Relaxed surfaces of Ba2NiPtO6 (Pmn21)

Miller indices refer to the conventional cell with roughly a = 5.7 Å, b = 5.2 Å, c = 9.7 Å. A slab's termination, or an adsorbate's site, needn't be the most stable one. Unless it was free, the lattice is the bulk crystal's, which may come from another functional.

A (101) slab (12 Ba, 6 Ni, 36 O and 6 Pt atoms), relaxed in r2SCAN+U with the first 20 atoms held:
60
Lattice="5.1968 0 0 0 11.2889 0 0 0 28.9187" pbc="T T F"
Ba 5.181 0.711 12.816
Ba 0.016 6.356 12.816
O 0.389 3.537 12.998
O 4.808 9.182 12.998
O 3.176 2.277 13.737
O 3.183 4.806 13.721
O 2.021 7.922 13.737
O 2.014 10.45 13.721
Pt 1.775 3.547 14.456
Ni 4.376 3.543 14.458
Ni 0.821 9.187 14.458
Pt 3.422 9.192 14.456
O 0.395 2.286 15.192
O 0.389 4.812 15.181
O 4.801 7.93 15.192
O 4.808 10.457 15.181
O 3.176 3.549 15.915
O 2.021 9.194 15.915
Ba 2.54 0.727 16.103
Ba 2.656 6.371 16.103
O 0.377 0.679 8.077
Ba 0.015 3.496 8.111
O 4.82 6.324 8.077
Ba 5.182 9.141 8.111
O 3.198 1.97 8.84
O 2.003 5.034 8.835
O 1.998 7.615 8.84
O 3.193 10.678 8.835
Pt 1.794 0.679 9.504
Ni 4.384 0.677 9.53
Ni 0.813 6.321 9.53
Pt 3.403 6.324 9.504
O 4.783 5.047 10.249
O 0.414 10.691 10.249
O 0.41 1.954 10.252
O 4.787 7.598 10.252
O 3.175 0.674 10.998
O 2.022 6.318 10.998
Ba 2.652 3.502 11.214
Ba 2.544 9.147 11.214
Ba 5.193 3.58 17.705
Ba 0.004 9.224 17.705
O 4.848 0.758 17.914
O 0.349 6.402 17.914
O 2.044 2.04 18.654
O 3.15 5.128 18.669
O 3.153 7.684 18.654
O 2.047 10.773 18.669
Ni 0.846 0.765 19.413
Pt 3.457 0.766 19.385
Pt 1.74 6.411 19.385
Ni 4.351 6.409 19.413
O 4.827 2.056 20.085
O 0.372 5.126 20.095
O 0.37 7.7 20.085
O 4.825 10.77 20.095
O 2.067 0.773 20.842
Ba 2.589 3.585 20.773
O 3.13 6.417 20.842
Ba 2.608 9.23 20.773

A (001) slab (8 Ba, 4 Ni, 24 O and 4 Pt atoms), relaxed in r2SCAN+U with the first 20 atoms held:
40
Lattice="5.1968 0 0 0 5.6925 0 0 0 33.6525" pbc="T T F"
Ba 2.54 2.846 12.774
O 2.014 0 12.925
O 4.808 1.264 13.656
O 4.808 4.428 13.656
Ni 0.821 0 14.387
Pt 3.422 0 14.382
O 2.021 1.261 15.117
O 2.021 4.431 15.117
O 4.801 0 15.843
Ba 0.016 2.846 16.004
Ba 2.656 0 17.649
O 3.183 2.846 17.799
O 0.389 1.582 18.53
O 0.389 4.111 18.53
Pt 1.775 2.846 19.256
Ni 4.376 2.846 19.261
O 3.176 1.585 19.991
O 3.176 4.107 19.991
O 0.395 2.846 20.717
Ba 5.181 0 20.878
O 3.021 2.846 8.043
Ba 3.226 0 8.098
O 0.193 1.56 8.794
O 0.193 4.132 8.794
Pt 1.598 2.846 9.473
Ni 4.209 2.846 9.496
O 3.001 1.572 10.229
O 3.001 4.121 10.229
O 0.236 2.846 10.973
Ba 0.031 0 11.161
Ba 2.556 2.846 22.49
O 2.006 0 22.675
O 4.774 1.277 23.426
O 4.774 4.416 23.426
Ni 0.8 0 24.148
Pt 3.39 0 24.171
O 1.988 1.288 24.841
O 1.988 4.405 24.841
Ba 0.002 2.846 25.542
O 4.807 0 25.598

A (111) slab (12 Ba, 6 Ni, 36 O and 6 Pt atoms), relaxed in r2SCAN+U with the first 23 atoms held:
60
Lattice="7.7079 0 0 3.5038 10.4768 0 0 0 26.2112" pbc="T T F"
O 4.7 2.783 11.165
O 3.77 5.132 11.169
Ni 2.95 3.448 11.471
O 9.781 7.81 11.7
O 8.843 10.156 11.712
O 2.146 1.765 11.756
O 8.918 4.114 11.772
Pt 7.913 8.424 12.125
O 6.964 6.687 12.559
O 6.037 9.04 12.565
O 7.036 2.001 13.15
Pt 1.197 2.74 13.257
Ba 5.595 4.468 13.296
Ba 3.514 9.714 13.274
O 3.073 3.491 13.355
O 4.41 7.029 13.685
Ba 3.893 0.779 13.848
Ba 9.421 5.986 13.927
Ni 6.159 7.725 13.914
O 7.9 8.417 14.148
O 1.196 1.377 14.736
O 7.974 3.726 14.74
Ni 7.155 2.042 15.042
Ni 6.163 4.695 7.796
O 5.564 2.996 8.208
O 4.682 5.551 8.167
O 1.052 1.153 8.381
O 5.556 9.115 8.379
Pt 3.888 9.904 8.692
O 6.16 0.001 9.045
O 2.908 8.133 9.074
Ba 3.59 0.685 9.35
O 6.708 4.941 9.465
O 2.834 3.418 9.624
Pt 4.675 4.121 9.653
Ba 9.295 5.968 9.726
O 7.957 8.435 10.115
Ba 7.335 2.206 10.296
Ba 5.29 7.361 10.316
Ni 9.688 9.147 10.345
O 3.69 9.845 10.627
O 6.291 6.411 15.275
O 5.35 8.755 15.281
O 6.347 0.359 15.35
O 5.419 2.714 15.372
Pt 4.42 7.023 15.714
O 3.525 5.268 16.148
O 10.273 7.717 16.156
O 3.561 0.618 16.541
Ba 2.336 3.007 16.676
Ba 7.794 8.513 16.743
Pt 5.399 1.345 16.91
O 7.357 2.1 16.934
Ba 3.959 9.921 17.202
Ba 6.248 4.65 17.261
O 8.767 5.679 17.544
Ni 2.662 6.333 17.487
O 4.427 7.038 17.739
O 4.637 2.675 18.026
O 9.256 10.307 18.015

A (110) slab (12 Ba, 6 Ni, 36 O and 6 Pt atoms), relaxed in r2SCAN+U:
60
Lattice="7.7079 0 0 0 9.7485 0 0 0 26.6797" pbc="T T F"
O 7.236 6.02 7.339
Ni 6.188 7.179 7.996
O 4.421 6.496 8.055
O 1.91 0.757 8.525
Ba 5.656 4.119 8.604
Ba 1.775 5.745 8.735
O 2.975 3.306 8.838
O 5.425 8.723 8.815
Pt 1.31 2.411 9.174
O 7.06 1.813 9.364
O 6.33 6.61 9.763
Pt 4.446 7.319 9.885
O 2.564 8.043 10.041
O 0.325 4.018 10.099
Ba 4.012 0.794 10.191
Ba 0.102 9.115 10.331
O 1.157 1.869 11.047
Ni 7.155 2.6 11.044
O 3.478 5.912 10.982
O 5.417 3.309 11.07
O 4.413 8.14 11.731
Ni 2.67 7.401 11.802
O 6.358 1.119 11.913
O 0.916 6.69 11.852
Ba 2.095 4.18 12.45
Ba 5.945 5.817 12.475
O 1.836 8.879 12.659
O 7.263 3.321 12.796
Pt 5.391 2.561 12.959
O 3.525 1.835 13.118
O 2.782 6.71 13.562
Pt 0.915 7.436 13.72
O 6.751 8.195 13.883
O 4.47 4.005 14.021
Ba 0.361 0.943 14.205
Ba 4.211 9.054 14.23
O 5.39 1.816 14.828
O 7.656 5.993 14.767
Ni 3.637 2.526 14.878
O 1.893 3.266 14.949
O 5.149 6.743 15.633
Ni 6.859 7.474 15.635
O 0.889 8.183 15.61
O 2.828 1.038 15.698
Ba 6.205 4.241 16.348
Ba 2.294 5.669 16.489
O 3.742 3.168 16.639
O 5.981 8.892 16.581
Pt 1.86 2.445 16.795
O 7.685 1.736 16.917
O 6.954 6.687 17.316
Pt 4.996 7.285 17.505
O 3.332 8.18 17.842
Ba 4.531 0.871 17.945
O 0.881 3.848 17.865
Ba 0.65 8.993 18.076
O 4.396 5.631 18.155
O 1.886 1.622 18.624
Ni 0.118 2.305 18.684
O 6.778 1.146 19.341
